Relaxed structures: I4/mmm SnF4(001) on R-3m Ba3Nb2O8(01-12)

6 cells of SnF4(001) on 2 of Ba3Nb2O8(01-12), with [100] along [01-1-1]; the film is strained by −1.5% and −2.6% in the plane and +0.6% along its normal. The learned potential PET-MAD placed the film on the substrate, for up to three pairs of terminations. DFT then relaxed up to 6 Å on each side of the interface, with the rest of the substrate held and the rest of the film rigid, and the same atoms of each slab alone.

The interface (24 Ba, 120 F, 16 Nb, 64 O and 30 Sn atoms), relaxed in r2SCAN+rVV10:
254
Lattice="0 7.9162 0 -12.0121 0 0 0 0 51.84" pbc="T T F"
O -6.554 5.894 6.75
O -0.548 5.894 6.75
Ba -8.877 4.947 7.326
Ba -2.871 4.947 7.326
O -6.55 0.85 7.717
O -0.544 0.85 7.717
Nb -6.055 7.051 8.084
Nb -0.049 7.051 8.084
O -10.221 6.821 8.552
O -4.215 6.821 8.552
O -10.353 3.398 8.915
O -4.347 3.398 8.915
O -7.542 3.591 9.047
O -1.536 3.591 9.047
Ba -8.752 1.135 9.194
Ba -2.746 1.135 9.194
O -7.221 6.671 9.495
O -1.215 6.671 9.495
Nb -11.928 3.256 9.899
Nb -5.923 3.256 9.899
O -6.07 1.651 10.797
O -0.064 1.651 10.797
Ba -8.991 5.156 10.942
Ba -2.985 5.156 10.942
O -11.775 4.549 11.215
O -5.769 4.549 11.215
O -9.079 7.822 11.551
O -3.073 7.822 11.551
Ba -6.01 7.215 11.907
Ba -0.004 7.215 11.907
O -8.968 2.883 12.107
O -2.962 2.883 12.107
Nb -9.009 1.216 12.872
Nb -3.003 1.216 12.872
O -10.517 5.683 13.584
O -7.501 5.683 13.584
O -4.511 5.683 13.584
O -1.495 5.683 13.584
Ba -6.006 3.359 13.756
Ba 0 3.359 13.756
O -10.517 1.036 13.928
O -7.501 1.036 13.928
O -4.511 1.036 13.928
O -1.495 1.036 13.928
Nb -9.009 5.503 14.641
Nb -3.003 5.503 14.641
O -9.009 3.849 15.446
O -3.003 3.849 15.446
Ba -6.006 7.45 15.62
Ba 0 7.45 15.62
O -9.009 6.827 15.932
O -3.003 6.827 15.932
O -6.006 2.17 16.256
O 0 2.17 16.256
Ba -9.009 1.547 16.568
Ba -3.003 1.547 16.568
O -6.006 5.148 16.742
O 0 5.148 16.742
Nb -6.006 3.494 17.548
Nb 0 3.494 17.548
O -10.504 0.045 18.26
O -7.514 0.045 18.26
O -4.498 0.045 18.26
O -1.508 0.045 18.26
Ba -9.009 5.638 18.432
Ba -3.003 5.638 18.432
O -10.504 3.314 18.604
O -7.514 3.314 18.604
O -4.498 3.314 18.604
O -1.508 3.314 18.604
Nb -6.006 7.781 19.316
Nb 0 7.781 19.316
O -11.94 6.082 19.979
O -6.111 6.076 19.974
Ba -8.993 1.779 20.286
Ba -3.014 1.771 20.252
O -11.966 1.132 20.701
O -6.021 1.138 20.684
O -3.027 7.192 20.821
O -9.128 4.398 20.922
O -3.13 4.393 21.034
Ba -5.996 3.858 21.179
Ba -0.046 3.866 21.178
O -8.966 7.33 21.424
Nb -3.071 5.897 22.13
Nb -9.081 5.679 22.246
O -7.758 2.378 22.895
O -1.698 2.342 23.032
O -1.414 5.585 22.953
O -4.722 5.668 23.014
Ba -11.87 7.89 23.105
Ba -6.393 7.89 23.129
O -4.653 2.262 23.205
O -7.508 5.408 23.199
O -10.679 5.522 23.161
O -10.683 2.563 23.316
O -2.896 7.793 23.61
Nb -3.107 1.635 23.967
Nb -9.09 2.125 24.138
O -9.247 0.351 24.299
Ba -0.432 4.105 24.688
Ba -5.84 4.237 24.727
F -6.925 1.512 25.466
O -2.72 2.671 25.643
F -4.347 0.752 25.848
O -8.774 3.179 25.827
F -11.655 1.784 25.946
F -3.386 5.632 25.865
F -7.038 6.482 25.878
F -11.215 6.1 25.972
Sn -7.633 2.319 27.182
Sn -3.493 1.934 27.271
F -5.506 2.527 27.268
F -7.032 4.411 27.389
F -2.612 7.832 27.428
F -1.187 5.507 27.54
F -9.579 1.43 27.625
F -11.106 3.909 27.561
F -9.241 6.175 27.68
F -5.167 6.378 27.744
F -7.261 0.372 27.81
Sn -3.183 5.947 27.752
Sn -7.19 6.335 27.8
F -11.759 7.827 27.848
Sn -11.478 1.895 27.88
F -1.396 2.248 27.894
F -3.484 3.994 27.916
Sn -11.21 5.906 27.882
F -3.689 1.66 29.133
F -7.633 2.516 29.079
F -3.23 6.153 29.636
F -11.434 5.959 29.746
F -7.397 6.067 29.66
F -9.47 0.061 29.778
F -5.557 0.09 29.79
F -1.362 0.17 29.788
F -11.338 2.122 29.754
F -5.402 4.13 29.787
F -1.413 4.071 29.781
F -9.507 4.184 29.771
F -11.448 0.135 31.669
Sn -9.446 0.136 31.668
F -7.444 0.135 31.669
Sn -5.441 0.136 31.668
F -3.44 0.135 31.669
Sn -1.438 0.136 31.668
F -9.447 2.115 31.666
F -5.443 2.115 31.666
F -1.439 2.115 31.666
F -11.448 4.093 31.669
Sn -9.446 4.094 31.668
F -7.444 4.093 31.669
Sn -5.441 4.094 31.668
F -3.44 4.093 31.669
Sn -1.438 4.094 31.668
F -9.447 6.073 31.666
F -5.443 6.073 31.666
F -1.439 6.073 31.666
F -9.447 0.135 33.574
F -5.443 0.135 33.574
F -1.438 0.135 33.574
F -11.447 2.115 33.587
F -7.443 2.115 33.587
F -3.439 2.115 33.587
F -9.447 4.093 33.574
F -5.443 4.093 33.574
F -1.438 4.093 33.574
F -11.447 6.073 33.587
F -7.443 6.073 33.587
F -3.439 6.073 33.587
F -11.449 0.136 35.492
F -7.445 0.136 35.492
F -3.441 0.136 35.492
Sn -11.448 2.115 35.493
F -9.446 2.114 35.494
Sn -7.444 2.115 35.493
F -5.442 2.114 35.494
Sn -3.44 2.115 35.493
F -1.438 2.114 35.494
F -11.449 4.094 35.492
F -7.445 4.094 35.492
F -3.441 4.094 35.492
Sn -11.448 6.073 35.493
F -9.446 6.072 35.494
Sn -7.444 6.073 35.493
F -5.442 6.072 35.494
Sn -3.44 6.073 35.493
F -1.438 6.072 35.494
F -9.445 0.136 37.412
F -5.441 0.136 37.412
F -1.437 0.136 37.412
F -11.449 2.114 37.399
F -7.445 2.114 37.399
F -3.441 2.114 37.399
F -9.445 4.094 37.412
F -5.441 4.094 37.412
F -1.437 4.094 37.412
F -11.449 6.072 37.399
F -7.445 6.072 37.399
F -3.441 6.072 37.399
F -11.448 0.135 39.319
Sn -9.446 0.136 39.319
F -7.444 0.135 39.319
Sn -5.441 0.136 39.319
F -3.44 0.135 39.319
Sn -1.438 0.136 39.319
F -9.447 2.115 39.317
F -5.443 2.115 39.317
F -1.439 2.115 39.317
F -11.448 4.093 39.319
Sn -9.446 4.094 39.319
F -7.444 4.093 39.319
Sn -5.441 4.094 39.319
F -3.44 4.093 39.319
Sn -1.438 4.094 39.319
F -9.447 6.073 39.317
F -5.443 6.073 39.317
F -1.439 6.073 39.317
F -9.444 0.14 41.215
F -5.44 0.14 41.215
F -1.435 0.14 41.215
F -9.444 4.098 41.215
F -5.44 4.098 41.215
F -1.435 4.098 41.215
F -11.449 2.122 41.338
F -7.445 2.122 41.338
F -3.441 2.122 41.338
F -11.449 6.08 41.338
F -7.445 6.08 41.338
F -3.441 6.08 41.338
F -11.446 0.134 43.248
F -7.442 0.134 43.248
F -3.438 0.134 43.248
Sn -11.452 2.112 43.233
Sn -7.448 2.112 43.233
Sn -3.444 2.112 43.233
F -11.446 4.092 43.248
F -7.442 4.092 43.248
F -3.438 4.092 43.248
Sn -11.452 6.07 43.233
Sn -7.448 6.07 43.233
Sn -3.444 6.07 43.233
F -9.451 2.111 43.253
F -5.447 2.111 43.253
F -1.442 2.111 43.253
F -9.451 6.069 43.253
F -5.447 6.069 43.253
F -1.442 6.069 43.253
F -11.467 2.114 45.113
F -7.463 2.114 45.113
F -3.459 2.114 45.113
F -11.467 6.072 45.113
F -7.463 6.072 45.113
F -3.459 6.072 45.113

The strained slab of I4/mmm SnF4(001) alone (120 F and 30 Sn atoms), relaxed in r2SCAN+rVV10:
150
Lattice="0 7.9162 0 -12.0121 0 0 0 0 33.6" pbc="T T F"
F -11.54 2.206 7.237
F -11.536 6.096 7.237
F -3.551 1.931 7.296
F -7.52 2.272 7.277
F -7.519 6.03 7.276
F -3.551 6.373 7.299
F -3.643 4.151 8.899
F -11.887 0.192 9.05
F -7.293 0.192 9.045
F -9.543 1.846 9.067
Sn -11.539 2.17 9.11
Sn -7.552 2.167 9.149
F -1.526 2.432 9.085
F -11.197 4.15 9.101
F -1.527 5.868 9.086
Sn -11.538 6.131 9.11
Sn -7.552 6.132 9.147
F -9.543 6.453 9.066
Sn -3.528 2.176 9.154
F -5.541 2.255 9.167
F -7.816 4.149 9.193
F -5.539 6.045 9.165
Sn -3.528 6.126 9.157
F -3.409 0.192 9.35
F -7.565 2.136 11.042
F -11.533 2.152 11.002
F -3.517 2.28 11.045
F -3.513 6.021 11.048
F -11.536 6.148 11.001
F -7.569 6.162 11.04
F -9.536 0.199 11.145
F -5.484 0.192 11.142
F -1.518 0.195 11.145
F -9.524 4.155 11.146
F -5.565 4.154 11.141
F -1.464 4.16 11.144
F -11.525 0.195 13.036
Sn -9.523 0.196 13.035
F -7.521 0.195 13.036
Sn -5.519 0.196 13.035
F -3.517 0.195 13.036
Sn -1.515 0.196 13.035
F -9.525 2.175 13.034
F -5.521 2.175 13.034
F -1.516 2.175 13.034
F -11.525 4.153 13.036
Sn -9.523 4.154 13.035
F -7.521 4.153 13.036
Sn -5.519 4.154 13.035
F -3.517 4.153 13.036
Sn -1.515 4.154 13.035
F -9.525 6.133 13.034
F -5.521 6.133 13.034
F -1.516 6.133 13.034
F -9.524 0.195 14.941
F -5.52 0.195 14.941
F -1.516 0.195 14.941
F -9.524 4.153 14.941
F -5.52 4.153 14.941
F -1.516 4.153 14.941
F -11.525 2.174 14.954
F -7.521 2.174 14.954
F -3.517 2.174 14.954
F -11.525 6.132 14.954
F -7.521 6.132 14.954
F -3.517 6.132 14.954
F -11.527 0.196 16.859
F -7.523 0.196 16.859
F -3.518 0.196 16.859
Sn -11.525 2.175 16.86
F -9.523 2.174 16.861
Sn -7.521 2.175 16.86
F -5.519 2.174 16.861
Sn -3.517 2.175 16.86
F -1.515 2.174 16.861
F -11.527 4.154 16.859
F -7.523 4.154 16.859
F -3.518 4.154 16.859
Sn -11.525 6.133 16.86
F -9.523 6.132 16.861
Sn -7.521 6.133 16.86
F -5.519 6.132 16.861
Sn -3.517 6.133 16.86
F -1.515 6.132 16.861
F -9.523 0.195 18.779
F -5.519 0.195 18.779
F -1.515 0.195 18.779
F -11.526 2.174 18.767
F -7.522 2.174 18.767
F -3.518 2.174 18.767
F -9.523 4.153 18.779
F -5.519 4.153 18.779
F -1.515 4.153 18.779
F -11.526 6.132 18.767
F -7.522 6.132 18.767
F -3.518 6.132 18.767
F -11.525 0.195 20.686
Sn -9.523 0.196 20.686
F -7.521 0.195 20.686
Sn -5.519 0.196 20.686
F -3.517 0.195 20.686
Sn -1.515 0.196 20.686
F -9.525 2.175 20.684
F -5.521 2.175 20.684
F -1.516 2.175 20.684
F -11.525 4.153 20.686
Sn -9.523 4.154 20.686
F -7.521 4.153 20.686
Sn -5.519 4.154 20.686
F -3.517 4.153 20.686
Sn -1.515 4.154 20.686
F -9.525 6.133 20.684
F -5.521 6.133 20.684
F -1.516 6.133 20.684
F -9.521 0.2 22.582
F -5.517 0.2 22.582
F -1.513 0.2 22.582
F -9.521 4.158 22.582
F -5.517 4.158 22.582
F -1.513 4.158 22.582
F -11.526 2.182 22.705
F -7.522 2.182 22.705
F -3.518 2.182 22.705
F -11.526 6.14 22.705
F -7.522 6.14 22.705
F -3.518 6.14 22.705
F -11.524 0.194 24.615
F -7.52 0.194 24.615
F -3.516 0.194 24.615
Sn -11.53 2.172 24.601
F -9.528 2.17 24.62
Sn -7.526 2.172 24.601
F -5.524 2.17 24.62
Sn -3.522 2.172 24.601
F -1.52 2.17 24.62
F -11.524 4.152 24.615
F -7.52 4.152 24.615
F -3.516 4.152 24.615
Sn -11.53 6.13 24.601
F -9.528 6.128 24.62
Sn -7.526 6.13 24.601
F -5.524 6.128 24.62
Sn -3.522 6.13 24.601
F -1.52 6.128 24.62
F -11.545 2.174 26.48
F -7.541 2.174 26.48
F -3.537 2.174 26.48
F -11.545 6.132 26.48
F -7.541 6.132 26.48
F -3.537 6.132 26.48
